Relaxed structures from a DFT study of SiI4 adsorbed on α-cristobalite SiO2(101) with 2.4 OSiMe3 and 2.4 OH per nm²

They can include metastable forms and reference structures, such as a clean host or a free molecule. Learned potentials proposed many of the starting structures, and made any amorphous part.

A slab (C12H48I4O64Si37), relaxed in r2SCAN+rVV10 with the first 40 atoms held:
165
Lattice="12.8567 0 0 -2.0524 12.6918 0 0 0 33" pbc="T T F"
H 7.08 2.814 5
H 3.353 5.987 5
H -0.375 9.16 5
H 8.755 12.333 5
H 1.73 0.184 5.474
H 10.859 3.357 5.474
H 7.132 6.53 5.474
H 3.405 9.703 5.474
O 5.86 1.102 6.332
O 2.133 4.275 6.332
O 11.262 7.448 6.332
O 7.535 10.621 6.332
Si 6.589 2.542 6.355
Si 2.862 5.715 6.355
Si -0.866 8.888 6.355
Si 8.264 12.061 6.355
Si 2.254 0.294 6.843
O 9.267 0.518 6.773
Si 11.383 3.467 6.843
O 5.539 3.691 6.773
Si 7.656 6.64 6.843
O 1.812 6.864 6.773
Si 3.929 9.813 6.843
O 10.941 10.037 6.773
O 0 2.816 6.898
O 9.129 5.989 6.898
O 5.402 9.162 6.898
O 1.675 12.335 6.898
Si 5.232 0.017 7.345
O 2.383 1.84 7.29
Si 1.505 3.19 7.345
O 11.512 5.013 7.29
Si 10.634 6.363 7.345
O 7.785 8.186 7.29
Si 6.907 9.536 7.345
O 4.058 11.358 7.29
O 7.806 2.577 7.414
O 4.078 5.75 7.414
O 0.351 8.923 7.414
O 9.48 12.096 7.414
Si 9.104 1.723 7.832
Si 5.377 4.892 7.848
Si 1.648 8.068 7.84
O 10.411 2.671 7.866
O 6.681 5.845 7.865
O 2.957 9.015 7.866
Si 10.777 11.235 7.856
O -0.774 12.189 7.866
O 5.276 0.631 8.836
O 1.532 3.8 8.848
O 10.685 7 8.828
O 6.927 10.15 8.85
O 8.877 1.12 9.303
O 5.187 4.297 9.336
O 1.418 7.489 9.325
O 10.583 10.648 9.35
O 9.574 5.08 10.196
Si 4.817 0.201 10.32
O 0.474 1.891 10.292
Si 1.107 3.377 10.349
Si 10.229 6.556 10.31
O 5.829 8.246 10.259
Si 6.483 9.722 10.345
O 2.087 11.426 10.256
O 11.084 0.575 10.659
Si 9.59 1.171 10.745
O 3.599 6.932 10.694
O 7.358 3.778 10.782
Si 5.848 4.341 10.812
Si 2.106 7.533 10.783
O -0.132 10.099 10.815
Si -1.64 10.673 10.841
O 3.715 1.249 10.858
O -0.001 4.398 10.935
O 9.119 7.587 10.865
O 5.383 10.746 10.947
O 6.083 0.25 11.316
Si 12.539 0.892 11.292
O 9.689 2.685 11.308
O 2.38 3.442 11.34
Si 8.874 4.077 11.261
O 11.491 6.59 11.312
Si 5.071 7.243 11.279
Si 1.369 10.432 11.32
O 5.894 5.857 11.385
O 2.192 9.039 11.376
O 7.74 9.753 11.355
O -1.573 12.185 11.425
O 8.704 0.266 11.729
Si 3.615 2.526 11.845
O 4.966 3.413 11.789
O 1.233 6.616 11.771
O 10.316 9.758 11.82
Si -0.113 5.727 11.857
Si 8.976 8.849 11.873
Si 5.296 12.089 11.851
O 12.447 1.506 12.791
O 8.972 4.686 12.759
O 5.023 7.854 12.783
O 1.412 11.057 12.817
H 12.096 2.394 12.912
H 4.592 8.705 12.914
H 8.474 5.483 12.962
H 1.129 11.967 12.954
O 3.377 1.982 13.338
O -0.314 5.319 13.397
O 8.719 8.3 13.355
O 5.125 11.749 13.412
H 7.603 2.217 13.544
H -0.143 8.415 13.645
H 5.939 1.777 13.926
H 6.602 6.066 13.909
H 11.017 8.018 13.933
H 9.876 0.639 14.113
H 3.794 4.964 14.173
H 6.382 9.846 14.168
C 6.961 1.767 14.307
H 0.955 3.612 14.422
C -0.841 7.967 14.361
Si 7.554 0.046 14.712
H 5.212 4.039 14.663
H 2.12 6.797 14.68
Si -0.286 6.247 14.788
C 7.207 6.283 14.791
Si 7.932 8 14.786
Si 3.188 2.648 14.857
C 4.165 4.234 14.898
H 7.95 5.494 14.929
C 9.397 0.132 14.953
H 0.833 1.977 15.074
C 6.6 9.265 15.063
H 7.807 11.843 15.056
H 7.006 2.416 15.186
C 1.379 2.918 15.15
H -0.826 8.597 15.253
I -1.812 11.738 15.3
H 5.67 8.791 15.384
C 1.444 6.426 15.455
H 10.471 5.206 15.576
H 6.526 6.223 15.645
H 6.91 9.96 15.844
H 9.632 0.701 15.858
H 4.123 4.704 15.884
H 1.862 5.507 15.86
H 3.367 0.457 15.995
H 4.921 1.299 16
C 11.48 5.324 15.979
H 3.604 11.77 15.972
C 3.846 1.435 16.097
H 11.885 4.322 16.14
H 9.925 7.352 16.133
H 1.209 3.323 16.151
C 9.158 8.121 16.175
H 9.655 9.093 16.169
C 4.647 12.004 16.193
H 1.43 7.173 16.255
H 5.135 11.08 16.506
H 6.716 0.003 17.04
H 11.409 5.817 16.951
H 3.645 1.79 17.11
H 8.633 8.024 17.13
Si 10.891 11.592 17.722
I 8.571 11.299 18.44
I -0.628 9.701 18.503
I 0.905 0.953 18.76

A slab (C12H48I4O64Si37), relaxed in r2SCAN+rVV10 with the first 40 atoms held:
165
Lattice="12.8567 0 0 -2.0524 12.6918 0 0 0 33" pbc="T T F"
H 7.08 2.814 5
H 3.353 5.987 5
H -0.375 9.16 5
H 8.755 12.333 5
H 1.73 0.184 5.474
H 10.859 3.357 5.474
H 7.132 6.53 5.474
H 3.405 9.703 5.474
O 5.86 1.102 6.332
O 2.133 4.275 6.332
O 11.262 7.448 6.332
O 7.535 10.621 6.332
Si 6.589 2.542 6.355
Si 2.862 5.715 6.355
Si -0.866 8.888 6.355
Si 8.264 12.061 6.355
Si 2.254 0.294 6.843
O 9.267 0.518 6.773
Si 11.383 3.467 6.843
O 5.539 3.691 6.773
Si 7.656 6.64 6.843
O 1.812 6.864 6.773
Si 3.929 9.813 6.843
O 10.941 10.037 6.773
O 0 2.816 6.898
O 9.129 5.989 6.898
O 5.402 9.162 6.898
O 1.675 12.335 6.898
Si 5.232 0.017 7.345
O 2.383 1.84 7.29
Si 1.505 3.19 7.345
O 11.512 5.013 7.29
Si 10.634 6.363 7.345
O 7.785 8.186 7.29
Si 6.907 9.536 7.345
O 4.058 11.358 7.29
O 7.806 2.577 7.414
O 4.078 5.75 7.414
O 0.351 8.923 7.414
O 9.48 12.096 7.414
Si 9.105 1.725 7.831
Si 5.376 4.892 7.848
Si 1.647 8.067 7.843
O 10.412 2.671 7.865
O 6.681 5.845 7.866
O 2.957 9.014 7.866
Si 10.777 11.235 7.853
O -0.773 12.187 7.866
O 5.281 0.634 8.835
O 1.565 3.801 8.844
O 10.682 6.998 8.83
O 6.902 10.137 8.859
O 8.879 1.131 9.305
O 5.18 4.298 9.335
O 1.419 7.489 9.33
O 10.573 10.643 9.343
O 0.501 1.861 10.236
O 9.581 5.065 10.188
O 2.135 11.382 10.221
Si 4.837 0.172 10.314
Si 1.133 3.345 10.332
Si 10.239 6.539 10.312
O 5.85 8.225 10.303
Si 6.492 9.707 10.366
O 11.096 0.589 10.643
Si 9.6 1.174 10.743
O 3.602 6.928 10.695
O 7.359 3.77 10.76
Si 5.844 4.32 10.809
Si 2.102 7.51 10.791
O -0.119 10.103 10.766
Si -1.631 10.67 10.825
O 3.716 1.188 10.875
O 0.013 4.36 10.899
O 9.136 7.563 10.893
O 5.397 10.713 11.014
O 6.101 0.227 11.309
Si 12.559 0.892 11.263
O 9.681 2.683 11.328
O 2.389 3.389 11.347
Si 8.867 4.076 11.256
O 11.51 6.555 11.302
Si 5.069 7.219 11.304
O 7.777 9.752 11.34
Si 1.378 10.418 11.283
O 5.881 5.826 11.409
O 2.171 9.013 11.404
O -1.565 12.181 11.406
O 8.727 0.247 11.714
O 4.978 3.363 11.772
Si -0.104 5.672 11.839
O 1.241 6.569 11.771
O 10.351 9.739 11.809
Si 3.628 2.477 11.851
Si 9.004 8.846 11.875
Si 5.313 12.086 11.875
O 12.487 1.546 12.743
O 8.939 4.71 12.747
H 12.143 2.44 12.838
O 5 7.81 12.815
O 1.408 11.089 12.764
H 8.427 5.505 12.928
H 1.098 11.996 12.87
H 4.53 8.635 12.962
O 3.413 1.937 13.349
H 7.761 2.298 13.404
O -0.323 5.202 13.358
O 8.742 8.328 13.367
O 5.154 11.838 13.457
H -0.143 8.239 13.642
H 10.998 7.898 13.878
H 6.161 1.896 14.025
H 6.599 6.189 14.046
H 3.574 4.95 14.059
H 6.276 9.773 14.083
H 8.014 11.908 14.139
H 10.111 0.971 14.158
C 7.227 1.885 14.262
C -0.876 7.824 14.341
H 0.828 3.296 14.519
H 5.07 4.161 14.564
C 9.687 0.099 14.659
Si 7.815 0.158 14.654
C 4.013 4.29 14.812
Si -0.413 6.078 14.78
Si 7.975 8.114 14.824
Si 3.192 2.618 14.859
C 7.251 6.398 14.898
H 7.998 5.608 14.988
H 2.001 6.584 14.983
C 6.649 9.393 15.032
H 0.963 1.625 15.058
H 7.398 2.565 15.101
C 1.366 2.632 15.196
H -0.871 8.463 15.227
H 10.224 5.141 15.329
C 1.242 6.12 15.617
H 5.798 8.989 15.586
I 2.063 10.004 15.604
H 7.042 10.241 15.595
H 10.081 0.078 15.679
H 3.955 4.806 15.773
C 11.199 5.169 15.82
H 6.616 6.338 15.788
H 1.598 5.137 15.915
H 3.738 0.492 16.011
H 11.529 4.135 15.954
C 4.008 1.544 16.135
H 5.094 1.623 16.111
H 9.703 9.31 16.13
H 1.155 2.941 16.223
H 9.96 7.566 16.245
C 9.2 8.343 16.207
H 3.996 12.344 16.313
C 5.083 12.31 16.297
H 1.155 6.726 16.522
H 5.388 11.301 16.572
H 11.081 5.611 16.812
H 7.498 0.3 17.072
H 3.676 1.848 17.132
H 8.656 8.329 17.157
Si 2.184 9.432 17.962
I 3.905 7.727 18.316
I 0.006 8.586 18.706
I 2.717 11.397 19.307

A slab (C12H48I4O64Si37), relaxed in r2SCAN+rVV10 with the first 40 atoms held:
165
Lattice="12.8567 0 0 -2.0524 12.6918 0 0 0 33" pbc="T T F"
H 7.08 2.814 5
H 3.353 5.987 5
H -0.375 9.16 5
H 8.755 12.333 5
H 1.73 0.184 5.474
H 10.859 3.357 5.474
H 7.132 6.53 5.474
H 3.405 9.703 5.474
O 5.86 1.102 6.332
O 2.133 4.275 6.332
O 11.262 7.448 6.332
O 7.535 10.621 6.332
Si 6.589 2.542 6.355
Si 2.862 5.715 6.355
Si -0.866 8.888 6.355
Si 8.264 12.061 6.355
Si 2.254 0.294 6.843
O 9.267 0.518 6.773
Si 11.383 3.467 6.843
O 5.539 3.691 6.773
Si 7.656 6.64 6.843
O 1.812 6.864 6.773
Si 3.929 9.813 6.843
O 10.941 10.037 6.773
O 0 2.816 6.898
O 9.129 5.989 6.898
O 5.402 9.162 6.898
O 1.675 12.335 6.898
Si 5.232 0.017 7.345
O 2.383 1.84 7.29
Si 1.505 3.19 7.345
O 11.512 5.013 7.29
Si 10.634 6.363 7.345
O 7.785 8.186 7.29
Si 6.907 9.536 7.345
O 4.058 11.358 7.29
O 7.806 2.577 7.414
O 4.078 5.75 7.414
O 0.351 8.923 7.414
O 9.48 12.096 7.414
Si 9.104 1.723 7.832
Si 5.377 4.892 7.848
Si 1.648 8.068 7.84
O 10.411 2.671 7.866
O 6.681 5.845 7.865
O 2.957 9.015 7.866
Si 10.778 11.235 7.856
O -0.774 12.189 7.866
O 5.275 0.631 8.836
O 1.532 3.8 8.848
O 10.685 7 8.828
O 6.927 10.149 8.85
O 8.878 1.12 9.303
O 5.187 4.298 9.336
O 1.419 7.489 9.325
O 10.583 10.648 9.35
O 9.569 5.082 10.196
Si 4.813 0.202 10.32
O 0.469 1.893 10.291
Si 1.105 3.378 10.349
Si 10.226 6.558 10.31
O 5.825 8.247 10.258
Si 6.481 9.723 10.345
O 2.082 11.427 10.254
O 11.081 0.574 10.667
Si 9.588 1.172 10.746
O 3.597 6.931 10.699
O 7.356 3.777 10.784
Si 5.846 4.342 10.812
Si 2.105 7.534 10.784
O -0.135 10.097 10.818
Si -1.642 10.674 10.842
O 3.712 1.251 10.857
O -0.003 4.4 10.934
O 9.118 7.591 10.862
O 5.38 10.748 10.943
O 6.077 0.249 11.318
Si 12.538 0.894 11.294
O 9.689 2.687 11.308
O 2.376 3.441 11.342
Si 8.872 4.079 11.261
O 11.486 6.591 11.313
Si 5.07 7.244 11.281
Si 1.367 10.433 11.321
O 5.895 5.858 11.386
O 2.192 9.041 11.375
O 7.735 9.754 11.357
O -1.572 12.188 11.424
O 8.698 0.27 11.729
Si 3.612 2.527 11.845
O 4.963 3.415 11.789
O 1.229 6.619 11.771
O 10.311 9.762 11.821
Si 5.292 12.089 11.85
Si -0.116 5.728 11.856
Si 8.974 8.851 11.873
O 12.452 1.507 12.793
O 8.97 4.688 12.759
O 5.026 7.855 12.784
O 1.413 11.059 12.817
H 12.099 2.393 12.918
H 4.599 8.707 12.917
H 8.472 5.485 12.962
H 1.132 11.969 12.953
O 3.376 1.982 13.338
O -0.315 5.321 13.397
O 8.718 8.299 13.354
O 5.123 11.746 13.411
H 7.604 2.213 13.542
H -0.145 8.42 13.632
H 5.94 1.776 13.926
H 6.604 6.064 13.92
H 11.017 8.021 13.932
H 9.877 0.63 14.11
H 3.803 4.964 14.168
H 6.386 9.848 14.174
C 6.963 1.764 14.305
H 0.959 3.616 14.425
C -0.837 7.974 14.354
Si 7.553 0.042 14.71
H 5.22 4.035 14.653
H 2.127 6.809 14.653
Si -0.276 6.257 14.784
C 7.216 6.282 14.798
Si 7.936 8.001 14.789
Si 3.192 2.651 14.857
C 4.174 4.234 14.892
H 7.962 5.495 14.929
C 9.397 0.125 14.951
H 0.836 1.986 15.088
C 6.6 9.261 15.066
H 7.804 11.835 15.056
H 7.01 2.413 15.184
C 1.385 2.927 15.155
H -0.817 8.608 15.244
I -1.815 11.75 15.305
C 1.459 6.438 15.435
H 5.669 8.783 15.378
H 10.487 5.218 15.593
H 6.542 6.219 15.658
H 1.881 5.52 15.837
H 9.632 0.695 15.855
H 4.138 4.705 15.878
H 6.904 9.951 15.854
H 3.37 0.462 15.999
H 4.925 1.301 16.001
C 11.498 5.34 15.989
H 3.6 11.774 15.97
C 3.851 1.439 16.098
H 9.937 7.365 16.131
H 1.221 3.338 16.154
H 11.905 4.34 16.153
H 1.451 7.185 16.235
C 9.165 8.13 16.174
H 9.657 9.104 16.165
C 4.645 12.001 16.191
H 5.127 11.073 16.5
H 11.432 5.84 16.958
H 4.667 12.689 17.04
H 3.651 1.798 17.111
H 8.643 8.031 17.13
Si 10.885 11.599 17.727
I 8.564 11.31 18.442
I -0.638 9.705 18.507
I 0.902 0.957 18.768

A slab (C12H48I4O64Si37), relaxed in r2SCAN+rVV10 with the first 40 atoms held:
165
Lattice="12.8567 0 0 -2.0524 12.6918 0 0 0 33" pbc="T T F"
H 7.08 2.814 5
H 3.353 5.987 5
H -0.375 9.16 5
H 8.755 12.333 5
H 1.73 0.184 5.474
H 10.859 3.357 5.474
H 7.132 6.53 5.474
H 3.405 9.703 5.474
O 5.86 1.102 6.332
O 2.133 4.275 6.332
O 11.262 7.448 6.332
O 7.535 10.621 6.332
Si 6.589 2.542 6.355
Si 2.862 5.715 6.355
Si -0.866 8.888 6.355
Si 8.264 12.061 6.355
Si 2.254 0.294 6.843
O 9.267 0.518 6.773
Si 11.383 3.467 6.843
O 5.539 3.691 6.773
Si 7.656 6.64 6.843
O 1.812 6.864 6.773
Si 3.929 9.813 6.843
O 10.941 10.037 6.773
O 0 2.816 6.898
O 9.129 5.989 6.898
O 5.402 9.162 6.898
O 1.675 12.335 6.898
Si 5.232 0.017 7.345
O 2.383 1.84 7.29
Si 1.505 3.19 7.345
O 11.512 5.013 7.29
Si 10.634 6.363 7.345
O 7.785 8.186 7.29
Si 6.907 9.536 7.345
O 4.058 11.358 7.29
O 7.806 2.577 7.414
O 4.078 5.75 7.414
O 0.351 8.923 7.414
O 9.48 12.096 7.414
Si 9.104 1.723 7.832
Si 5.377 4.892 7.848
Si 1.648 8.068 7.84
O 10.411 2.671 7.866
O 6.681 5.845 7.866
O 2.957 9.015 7.866
Si 10.778 11.235 7.856
O -0.774 12.189 7.866
O 5.275 0.631 8.836
O 1.53 3.8 8.848
O 10.684 7.001 8.828
O 6.929 10.149 8.849
O 8.879 1.12 9.304
O 5.186 4.298 9.336
O 1.422 7.489 9.325
O 10.583 10.648 9.351
O 9.571 5.083 10.196
Si 4.814 0.202 10.32
O 0.469 1.893 10.294
Si 10.226 6.559 10.31
O 5.829 8.247 10.259
Si 6.482 9.723 10.344
O 2.082 11.427 10.253
Si 1.105 3.379 10.35
O 11.082 0.574 10.668
Si 9.588 1.172 10.747
O 3.601 6.932 10.701
O 7.358 3.775 10.779
Si 5.848 4.341 10.811
Si 2.108 7.535 10.784
O -0.134 10.097 10.818
Si -1.641 10.674 10.842
O 3.713 1.25 10.859
O -0.002 4.4 10.939
O 9.118 7.592 10.863
O 5.381 10.748 10.94
O 6.079 0.249 11.318
Si 12.538 0.893 11.296
O 9.689 2.687 11.308
O 2.378 3.442 11.341
Si 8.872 4.079 11.26
O 11.489 6.593 11.311
Si 5.075 7.243 11.282
Si 1.368 10.433 11.32
O 5.898 5.857 11.385
O 2.193 9.041 11.374
O 7.736 9.755 11.357
O -1.571 12.187 11.425
O 8.699 0.27 11.731
Si 3.614 2.528 11.845
O 4.966 3.414 11.788
O 1.232 6.619 11.77
O 10.312 9.762 11.821
Si 5.293 12.088 11.849
Si -0.115 5.731 11.858
Si 8.974 8.851 11.873
O 12.453 1.506 12.796
O 8.967 4.687 12.758
O 5.033 7.853 12.786
O 1.414 11.059 12.817
H 12.098 2.392 12.919
H 4.613 8.708 12.92
H 8.476 5.489 12.958
H 1.129 11.968 12.954
O 3.377 1.986 13.339
O -0.316 5.332 13.4
O 8.716 8.299 13.353
O 5.123 11.739 13.409
H 7.615 2.204 13.555
H -0.137 8.434 13.613
H 5.946 1.772 13.923
H 11.027 8.038 13.927
H 6.615 6.06 13.952
H 9.876 0.593 14.124
H 3.825 4.969 14.163
H 6.396 9.857 14.193
C 6.965 1.755 14.311
C -0.825 7.993 14.342
H 0.971 3.639 14.424
H 2.143 6.824 14.619
Si 7.545 0.029 14.715
H 5.236 4.032 14.653
Si -0.261 6.278 14.779
C 7.241 6.28 14.82
Si 7.946 8.004 14.795
Si 3.199 2.661 14.857
C 4.19 4.238 14.889
H 7.994 5.497 14.936
C 9.387 0.106 14.97
H 0.84 2.011 15.091
C 6.596 9.249 15.075
H 7.789 11.815 15.097
H 7.008 2.401 15.193
C 1.394 2.948 15.155
H -0.798 8.633 15.228
I -1.811 11.775 15.308
C 1.481 6.462 15.411
H 5.662 8.758 15.355
H 10.51 5.249 15.622
H 6.583 6.213 15.691
H 1.906 5.547 15.817
H 9.618 0.691 15.865
H 4.155 4.711 15.874
H 6.879 9.922 15.886
H 3.365 0.474 16.004
H 4.924 1.305 16.004
C 11.526 5.374 16.004
H 3.576 11.768 15.954
C 3.851 1.448 16.101
H 9.964 7.401 16.128
H 1.233 3.362 16.154
H 11.934 4.375 16.175
H 1.484 7.217 16.204
C 9.184 8.156 16.17
H 9.663 9.136 16.15
C 4.62 11.984 16.184
H 5.093 11.05 16.488
H 11.472 5.884 16.968
H 4.643 12.665 17.039
H 3.652 1.81 17.112
H 8.67 8.059 17.131
Si 10.905 11.614 17.73
I -0.604 9.723 18.494
I 8.59 11.311 18.46
I 0.919 0.972 18.773

A slab (C12H48O64Si36), relaxed in r2SCAN+rVV10 with the first 40 atoms held:
160
Lattice="12.8567 0 0 -2.0524 12.6918 0 0 0 29" pbc="T T F"
H 7.08 2.814 5
H 3.353 5.987 5
H -0.375 9.16 5
H 8.755 12.333 5
H 1.73 0.184 5.474
H 10.859 3.357 5.474
H 7.132 6.53 5.474
H 3.405 9.703 5.474
O 5.86 1.102 6.332
O 2.133 4.275 6.332
O 11.262 7.448 6.332
O 7.535 10.621 6.332
Si 6.589 2.542 6.355
Si 2.862 5.715 6.355
Si -0.866 8.888 6.355
Si 8.264 12.061 6.355
Si 2.254 0.294 6.843
O 9.267 0.518 6.773
Si 11.383 3.467 6.843
O 5.539 3.691 6.773
Si 7.656 6.64 6.843
O 1.812 6.864 6.773
Si 3.929 9.813 6.843
O 10.941 10.037 6.773
O 0 2.816 6.898
O 9.129 5.989 6.898
O 5.402 9.162 6.898
O 1.675 12.335 6.898
Si 5.232 0.017 7.345
O 2.383 1.84 7.29
Si 1.505 3.19 7.345
O 11.512 5.013 7.29
Si 10.634 6.363 7.345
O 7.785 8.186 7.29
Si 6.907 9.536 7.345
O 4.058 11.358 7.29
O 7.806 2.577 7.414
O 4.078 5.75 7.414
O 0.351 8.923 7.414
O 9.48 12.096 7.414
Si 9.104 1.722 7.834
Si 5.377 4.891 7.847
Si 1.649 8.068 7.84
O 10.411 2.671 7.866
O 6.681 5.845 7.866
O 2.957 9.015 7.865
Si 10.778 11.235 7.854
O -0.774 12.19 7.865
O 5.281 0.634 8.836
O 1.523 3.801 8.85
O 10.676 7.001 8.828
O 6.933 10.151 8.847
O 8.881 1.123 9.309
O 5.182 4.295 9.334
O 1.431 7.485 9.325
O 10.586 10.639 9.344
O 9.617 5.062 10.215
O 2.128 11.401 10.237
Si 4.844 0.182 10.322
O 0.497 1.882 10.299
Si 10.255 6.547 10.317
O 5.884 8.22 10.26
Si 6.513 9.707 10.342
Si 1.129 3.367 10.358
O 11.1 0.577 10.644
Si 9.603 1.16 10.748
O 7.379 3.768 10.727
O 3.636 6.936 10.67
Si 5.866 4.321 10.797
Si 2.139 7.523 10.773
O -0.107 10.097 10.781
Si -1.617 10.666 10.826
O 3.736 1.208 10.889
O 9.142 7.557 10.905
O 0.027 4.372 10.988
O 5.403 10.713 10.955
O 6.119 0.229 11.308
Si 12.553 0.88 11.29
O 9.687 2.668 11.333
O 2.424 3.427 11.32
Si 8.879 4.064 11.257
O 11.542 6.594 11.284
Si 5.107 7.224 11.274
O 7.782 9.754 11.335
Si 1.392 10.421 11.301
O 5.913 5.83 11.39
O 2.209 9.026 11.376
O -1.552 12.177 11.406
O 8.735 0.234 11.732
Si 3.645 2.507 11.847
O 5.008 3.375 11.778
O 1.286 6.588 11.762
O 10.354 9.74 11.807
Si -0.079 5.73 11.865
Si 9.006 8.849 11.875
Si 5.323 12.061 11.852
O 12.447 1.485 12.791
O 8.917 4.677 12.757
O 5.053 7.832 12.778
O 1.426 11.059 12.792
H 12.069 2.362 12.903
H 8.465 5.51 12.92
H 4.673 8.707 12.903
H 1.078 11.948 12.918
O 3.398 1.997 13.351
O -0.305 5.396 13.421
O 8.732 8.34 13.368
O 5.148 11.709 13.41
H 0.003 8.48 13.459
H 7.683 2.157 13.601
H 5.999 1.758 13.945
H 11.165 8.192 13.851
H 3.839 4.978 14.135
H 9.921 0.364 14.244
C -0.677 8.123 14.237
C 7.013 1.716 14.345
H 6.412 9.895 14.317
H 0.922 3.603 14.406
H 6.835 6.065 14.356
H 2.239 6.81 14.582
H 5.231 4.029 14.652
Si 5.48 12.662 14.745
Si -0.193 6.402 14.753
Si 3.189 2.684 14.856
C 4.188 4.257 14.879
Si 8.08 8.132 14.877
H 0.857 1.962 15.047
H 8.415 5.632 15.049
C 1.369 2.923 15.132
C 7.594 6.348 15.093
H -0.588 8.818 15.076
C 6.552 9.166 15.114
C 7.31 12.673 15.102
H 7.058 2.354 15.231
H 5.66 8.539 15.151
H 7.708 11.689 15.35
C 1.556 6.496 15.376
H 10.518 5.599 15.692
H 1.918 5.554 15.783
H 9.567 0.644 15.947
H 4.156 4.751 15.853
H 3.452 11.816 15.859
H 3.373 0.499 15.999
C 11.553 5.635 16.033
H 9.668 9.683 15.961
H 4.893 1.391 16.12
C 3.81 1.492 16.137
H 1.18 3.319 16.133
H 7.122 6.239 16.075
H 10.228 8.021 16.148
C 9.343 8.654 16.14
H 6.624 9.71 16.057
C 4.499 11.929 16.144
H 11.872 4.607 16.224
H 1.61 7.247 16.17
H 4.876 10.942 16.41
H 11.582 6.177 16.981
H 4.54 12.558 17.037
H 3.522 1.839 17.133
H 8.893 8.617 17.136
